Relaxed structures: C2/m NbAs2(10-1) on P63/mmc Zr3Al3C5(0001)

2 cells of NbAs2(10-1) on 6 of Zr3Al3C5(0001), with [010] along [11-20]; the film is strained by −0.8% and −1.8% in the plane and +0.9% along its normal. The learned potential PET-MAD placed the film on the substrate, for up to three pairs of terminations. DFT then relaxed up to 6 Å on each side of the interface, with the rest of the substrate held and the rest of the film rigid, and the same atoms of each slab alone.

The interface (18 Al, 32 As, 30 C, 16 Nb and 18 Zr atoms), relaxed in r2SCAN+rVV10:
114
Lattice="3.3443 0 0 0 17.3774 0 0 0 40.96" pbc="T T F"
Al 1.669 2.894 6.598
Al 3.341 5.79 6.598
Al 1.669 8.687 6.598
Al 3.341 11.583 6.598
Al 1.669 14.479 6.598
Al 3.341 17.375 6.598
C 1.669 0.963 6.799
C 3.341 3.859 6.799
C 1.669 6.755 6.799
C 3.341 9.652 6.799
C 1.669 12.548 6.799
C 3.341 15.444 6.799
Al 1.674 0.967 8.765
Al 0.002 3.863 8.765
Al 1.674 6.759 8.765
Al 0.002 9.655 8.765
Al 1.674 12.551 8.765
Al 0.002 15.448 8.765
C 0.001 0.001 9.646
C 1.673 2.897 9.646
C 0.001 5.794 9.646
C 1.673 8.69 9.646
C 0.001 11.586 9.646
C 1.673 14.482 9.646
Zr 0 1.931 11.07
Zr 1.672 4.827 11.07
Zr 0 7.723 11.07
Zr 1.672 10.62 11.07
Zr 0 13.516 11.07
Zr 1.672 16.412 11.07
C 1.672 0.965 12.324
C 0 3.862 12.324
C 1.672 6.758 12.324
C 0 9.654 12.324
C 1.672 12.55 12.324
C 0 15.447 12.324
Zr 3.336 0.002 13.725
Zr 1.681 2.902 13.715
Zr 0.018 5.797 13.72
Zr 1.68 8.691 13.725
Zr 3.335 11.591 13.715
Zr 1.654 14.486 13.72
C 0.005 1.925 15.092
C 1.697 4.847 15.085
C 0.019 7.732 15.108
C 1.667 10.614 15.092
C 3.32 13.536 15.085
C 1.653 16.421 15.108
Zr 1.673 0.979 16.375
Zr 0.041 3.886 16.386
Zr 1.715 6.75 16.403
Zr 3.343 9.668 16.375
Zr 1.632 12.575 16.386
Zr 3.301 15.439 16.403
C 1.725 2.921 17.802
C 3.292 11.609 17.802
C 0.073 5.791 17.866
C 1.6 14.48 17.866
C 3.279 0.014 17.988
C 1.738 8.703 17.988
Al 0.026 1.971 18.581
Al 1.646 10.66 18.581
Al 1.768 4.85 18.743
Al 0.092 7.703 18.704
Al 3.249 13.539 18.743
Al 1.581 16.392 18.704
As 0.638 3.039 20.742
As 1.037 11.728 20.742
As 0.635 6.777 21.006
As 1.039 15.465 21.006
Nb 2.294 4.846 21.758
Nb 2.725 13.535 21.759
Nb 2.396 1.887 22.445
Nb 2.624 10.576 22.445
As 0.909 8.55 22.732
As 0.766 17.238 22.733
As 0.718 3.671 23.571
As 0.957 12.36 23.571
As 2.49 6.109 24.203
As 2.529 14.798 24.203
As 2.476 1.112 24.931
As 2.544 9.801 24.931
Nb 0.847 7.843 25.391
Nb 0.828 16.532 25.391
Nb 0.838 4.888 25.983
Nb 0.838 13.576 25.983
As 2.51 2.9 26.527
As 2.51 11.589 26.527
As 2.511 6.63 27.171
As 2.511 15.319 27.171
As 0.837 0.353 27.898
As 0.837 9.041 27.898
As 0.836 4.078 28.533
As 0.836 12.767 28.533
Nb 2.51 2.095 29.081
Nb 2.51 10.784 29.081
Nb 2.509 7.805 29.669
Nb 2.509 16.493 29.669
As 0.838 5.824 30.173
As 0.838 14.513 30.173
As 0.838 0.844 30.831
As 0.838 9.533 30.831
As 2.512 3.251 31.496
As 2.512 11.94 31.496
As 2.51 7.02 32.313
As 2.51 15.709 32.313
Nb 0.838 4.967 32.68
Nb 0.838 13.655 32.68
Nb 0.841 2.016 33.233
Nb 0.841 10.705 33.233
As 2.512 0.106 33.945
As 2.512 8.795 33.945
As 2.513 3.787 34.397
As 2.513 12.476 34.397

The strained slab of C2/m NbAs2(10-1) alone (32 As and 16 Nb atoms), relaxed in r2SCAN+rVV10:
48
Lattice="3.3443 0 0 0 17.3774 0 0 0 26.88" pbc="T T F"
As 0.841 3.143 6.546
As 0.841 11.832 6.546
As 0.841 6.812 7.097
As 0.841 15.5 7.097
Nb 2.513 4.941 7.717
Nb 2.513 13.63 7.717
Nb 2.513 1.984 8.274
Nb 2.513 10.672 8.275
As 0.841 8.644 8.681
As 0.841 17.333 8.681
As 0.841 3.711 9.459
As 0.841 12.4 9.459
As 2.513 6.125 10.142
As 2.513 14.814 10.142
As 2.513 1.17 10.803
As 2.513 9.858 10.803
Nb 0.841 7.893 11.302
Nb 0.841 16.582 11.302
Nb 0.841 4.923 11.892
Nb 0.841 13.611 11.892
As 2.513 2.935 12.436
As 2.513 11.624 12.436
As 2.514 6.665 13.08
As 2.514 15.354 13.08
As 0.84 0.388 13.806
As 0.84 9.076 13.806
As 0.839 4.113 14.441
As 0.839 12.802 14.441
Nb 2.514 2.13 14.989
Nb 2.514 10.819 14.989
Nb 2.512 7.84 15.578
Nb 2.512 16.528 15.578
As 0.841 5.859 16.082
As 0.841 14.548 16.082
As 0.841 0.879 16.74
As 0.841 9.567 16.74
As 2.515 3.286 17.404
As 2.515 11.974 17.404
As 2.513 7.055 18.221
As 2.513 15.743 18.221
Nb 0.841 5.001 18.589
Nb 0.841 13.69 18.589
Nb 0.844 2.051 19.142
Nb 0.844 10.74 19.142
As 2.516 0.141 19.854
As 2.516 8.83 19.854
As 2.516 3.822 20.306
As 2.516 12.511 20.306

The interface (18 Al, 32 As, 30 C, 16 Nb and 18 Zr atoms), relaxed in r2SCAN+rVV10:
114
Lattice="3.3443 0 0 0 17.3774 0 0 0 40.96" pbc="T T F"
Al 0.001 1.932 6.742
Al 1.673 4.829 6.742
Al 0.001 7.725 6.742
Al 1.673 10.621 6.742
Al 0.001 13.517 6.742
Al 1.673 16.413 6.742
C 0.002 0 7.178
C 1.674 2.896 7.178
C 0.002 5.792 7.178
C 1.674 8.688 7.178
C 0.002 11.584 7.178
C 1.674 14.481 7.178
Zr 1.67 0.966 8.961
Zr 3.343 3.862 8.961
Zr 1.67 6.758 8.961
Zr 3.343 9.654 8.961
Zr 1.67 12.55 8.961
Zr 3.343 15.447 8.961
C 3.343 1.929 10.17
C 1.671 4.826 10.17
C 3.343 7.722 10.17
C 1.671 10.618 10.17
C 3.343 13.514 10.17
C 1.671 16.411 10.17
Zr 0 0 11.569
Zr 1.672 2.896 11.569
Zr 0 5.793 11.569
Zr 1.672 8.689 11.569
Zr 0 11.585 11.569
Zr 1.672 14.481 11.569
C 1.672 0.965 12.953
C 0 3.862 12.953
C 1.672 6.758 12.953
C 0 9.654 12.953
C 1.672 12.55 12.953
C 0 15.447 12.953
Zr 3.331 1.94 14.21
Zr 1.677 4.813 14.235
Zr 0.026 7.734 14.211
Zr 1.685 10.629 14.21
Zr 3.34 13.502 14.235
Zr 1.646 16.423 14.211
C 1.684 2.894 15.649
C 3.333 11.583 15.649
C 3.292 0.01 15.769
C 0.08 5.803 15.793
C 1.725 8.699 15.769
C 1.593 14.491 15.793
Al 1.612 1.021 16.503
Al 0.034 3.8 16.52
Al 1.777 6.777 16.494
Al 0.06 9.71 16.503
Al 1.638 12.489 16.52
Al 3.24 15.466 16.494
Al 3.261 0.062 18.456
C 1.584 0.96 18.505
C 0.089 3.81 18.466
Al 0.165 5.683 18.515
C 1.84 6.757 18.545
Al 1.756 8.751 18.456
C 0.088 9.648 18.505
C 1.584 12.498 18.466
Al 1.507 14.371 18.515
C 3.177 15.446 18.545
Al 1.752 2.895 18.835
Al 3.265 11.584 18.835
As 2.246 7.116 20.514
As 2.773 15.804 20.514
As 2.646 2.289 21.185
As 2.372 10.978 21.185
Nb 0.999 0.353 21.543
Nb 0.676 9.042 21.543
Nb 0.697 6.084 22.308
Nb 0.977 14.773 22.308
As 2.425 4.083 22.752
As 2.594 12.772 22.752
As 2.406 7.849 23.381
As 2.614 16.538 23.381
As 0.854 1.489 24.109
As 0.822 10.178 24.109
As 0.81 5.224 24.808
As 0.866 13.912 24.808
Nb 2.498 3.259 25.304
Nb 2.521 11.947 25.304
Nb 2.51 0.297 25.873
Nb 2.51 8.985 25.873
As 0.838 6.998 26.418
As 0.838 15.686 26.418
As 0.838 2.039 27.062
As 0.838 10.728 27.062
As 2.509 4.45 27.788
As 2.509 13.139 27.788
As 2.508 8.176 28.423
As 2.508 16.864 28.423
Nb 0.838 6.193 28.971
Nb 0.838 14.881 28.971
Nb 0.837 3.214 29.559
Nb 0.837 11.902 29.559
As 2.51 1.233 30.063
As 2.51 9.922 30.063
As 2.51 4.941 30.721
As 2.51 13.63 30.721
As 0.84 7.349 31.386
As 0.84 16.037 31.386
As 0.838 2.429 32.203
As 0.838 11.117 32.203
Nb 2.51 0.376 32.57
Nb 2.51 9.064 32.57
Nb 2.513 6.114 33.123
Nb 2.513 14.802 33.123
As 0.84 4.204 33.835
As 0.84 12.893 33.835
As 0.84 7.885 34.287
As 0.84 16.573 34.287
